Relaxed surfaces of ScTa5C5 (C2/m)

Miller indices refer to the conventional cell with roughly a = 10.0 Å, b = 4.5 Å, c = 6.3 Å, beta = 108.6°. A slab's termination, or an adsorbate's site, needn't be the most stable one. Unless it was free, the lattice is the bulk crystal's, which may come from another functional.

A (010) slab (20 C, 4 Sc and 20 Ta atoms), relaxed in r2SCAN:
44
Lattice="6.2742 0 0 -3.1183 9.4074 0 0 0 21.6414" pbc="T T F"
C 4.685 1.676 7.342
C 1.578 4.704 7.298
C -1.529 7.732 7.342
Sc 0 0 7.385
C 1.607 1.624 7.438
C 1.549 7.784 7.438
Ta 0.076 3.064 7.6
Ta 3.093 3.08 7.623
Ta 0.063 6.328 7.623
Ta 3.08 6.343 7.6
Ta 3.137 0 7.653
C 0 0 9.674
Ta 4.727 1.536 9.728
Ta 1.57 1.563 9.737
C -0.007 3.079 9.694
C 3.161 3.125 9.71
Ta -1.559 4.704 9.697
Sc 1.578 4.704 9.731
C -0.005 6.282 9.71
C 3.163 6.329 9.694
Ta 1.586 7.845 9.737
Ta -1.571 7.871 9.728
Sc 0 0 11.91
Ta 3.137 0 11.945
C 1.585 1.625 11.947
C 4.691 1.579 11.931
Ta 0.008 3.141 11.904
Ta 3.125 3.167 11.913
Ta 0.03 6.24 11.913
Ta 3.147 6.266 11.904
C -1.535 7.829 11.931
C 1.571 7.782 11.947
C 1.578 4.704 11.967
Ta 1.502 1.64 14.042
Ta 4.759 1.624 14.018
Ta -1.559 4.704 13.988
Ta -1.604 7.784 14.018
Ta 1.654 7.768 14.042
C -0.029 3.08 14.204
C 3.185 6.328 14.204
C 0 0 14.343
C 3.167 3.028 14.3
Sc 1.578 4.704 14.257
C -0.011 6.38 14.3

A (010) slab with H added as an adsorbate (20 C, 1 H, 4 Sc and 20 Ta atoms), relaxed in r2SCAN with the first 22 atoms held:
45
Lattice="6.2742 0 0 -3.1183 9.4074 0 0 0 21.6414" pbc="T T F"
C 1.578 4.704 6.048
Sc 0 0 6.135
C 4.685 1.676 6.092
C -1.529 7.732 6.092
C 1.607 1.624 6.188
C 1.549 7.784 6.188
Ta 0.076 3.064 6.35
Ta 3.08 6.343 6.35
Ta 3.137 0 6.403
Ta 3.093 3.08 6.373
Ta 0.063 6.328 6.373
C 0 0 8.424
C -0.007 3.079 8.444
Ta -1.559 4.704 8.447
C 3.163 6.329 8.444
Ta 4.727 1.536 8.478
Ta 1.57 1.563 8.487
C 3.161 3.125 8.46
Sc 1.578 4.704 8.481
C -0.005 6.282 8.46
Ta 1.586 7.845 8.487
Ta -1.571 7.871 8.478
Sc 0 0 10.658
Ta 3.137 0 10.666
C 1.585 1.629 10.702
C 4.692 1.583 10.687
Ta 0.008 3.145 10.652
Ta 3.129 3.171 10.665
C 1.578 4.704 10.723
Ta 0.027 6.236 10.665
Ta 3.148 6.262 10.651
C -1.536 7.824 10.687
C 1.571 7.778 10.702
H 3.136 0.002 12.683
Ta 1.499 1.641 12.797
Ta 4.769 1.626 12.769
Ta -1.559 4.703 12.76
Ta -1.613 7.781 12.769
Ta 1.657 7.766 12.797
C 3.166 3.03 13.046
C -0.029 3.088 12.957
Sc 1.578 4.703 13.007
C 3.185 6.319 12.957
C -0.01 6.378 13.047
C 0 0 13.087

A (010) slab with H added as an adsorbate (20 C, 1 H, 4 Sc and 20 Ta atoms), relaxed in r2SCAN with the first 22 atoms held:
45
Lattice="6.2742 0 0 -3.1183 9.4074 0 0 0 21.6414" pbc="T T F"
C 1.578 4.704 6.048
Sc 0 0 6.135
C 4.685 1.676 6.092
C -1.529 7.732 6.092
C 1.607 1.624 6.188
C 1.549 7.784 6.188
Ta 0.076 3.064 6.35
Ta 3.08 6.343 6.35
Ta 3.137 0 6.403
Ta 3.093 3.08 6.373
Ta 0.063 6.328 6.373
C 0 0 8.424
C -0.007 3.079 8.444
Ta -1.559 4.704 8.447
C 3.163 6.329 8.444
Ta 4.727 1.536 8.478
Ta 1.57 1.563 8.487
C 3.161 3.125 8.46
Sc 1.578 4.704 8.481
C -0.005 6.282 8.46
Ta 1.586 7.845 8.487
Ta -1.571 7.871 8.478
Sc 0.003 0.003 10.663
Ta 3.151 0.004 10.663
C 1.587 1.628 10.701
C 4.688 1.58 10.698
Ta 0.001 3.144 10.666
Ta 3.139 3.165 10.672
C 1.575 4.707 10.725
Ta 0.044 6.255 10.663
Ta 3.133 6.269 10.655
C -1.535 7.824 10.677
C 1.57 7.789 10.711
Ta 4.729 1.546 12.814
Ta 1.493 1.66 12.791
Ta 4.712 4.659 12.751
Ta -1.621 7.754 12.758
Ta 1.616 7.852 12.833
C 3.17 6.334 12.945
C -0.042 3.077 12.96
Sc 1.576 4.723 13.009
C -0.016 6.379 13.041
C -3.001 9.405 13.043
C 3.165 3.036 13.051
H 0.856 9.406 13.846

A (010) slab with N added as an adsorbate (20 C, 1 N, 4 Sc and 20 Ta atoms), relaxed in r2SCAN with the first 22 atoms held:
45
Lattice="6.2742 0 0 -3.1183 9.4074 0 0 0 21.6414" pbc="T T F"
C 1.578 4.704 6.048
Sc 0 0 6.135
C 4.685 1.676 6.092
C -1.529 7.732 6.092
C 1.607 1.624 6.188
C 1.549 7.784 6.188
Ta 0.076 3.064 6.35
Ta 3.08 6.343 6.35
Ta 3.137 0 6.403
Ta 3.093 3.08 6.373
Ta 0.063 6.328 6.373
C 0 0 8.424
C -0.007 3.079 8.444
Ta -1.559 4.704 8.447
C 3.163 6.329 8.444
Ta 4.727 1.536 8.478
Ta 1.57 1.563 8.487
C 3.161 3.125 8.46
Sc 1.578 4.704 8.481
C -0.005 6.282 8.46
Ta 1.586 7.845 8.487
Ta -1.571 7.871 8.478
Sc 0 0 10.639
Ta 3.137 0 10.659
C 1.588 1.616 10.708
C 4.69 1.577 10.686
Ta 0.011 3.145 10.67
Ta 3.128 3.186 10.66
C 1.578 4.704 10.737
Ta 0.028 6.221 10.66
Ta 3.144 6.263 10.67
C -1.535 7.831 10.686
C 1.568 7.791 10.708
Ta 4.715 1.588 12.743
Ta -1.559 4.704 12.742
Ta -1.559 7.82 12.743
Ta 1.55 1.595 12.78
Ta 1.606 7.812 12.78
N 3.137 0 12.851
C 0 0 13.023
C -0.028 3.088 12.973
C 3.173 3.075 13
Sc 1.578 4.704 13.026
C -0.017 6.333 13
C 3.184 6.32 12.973
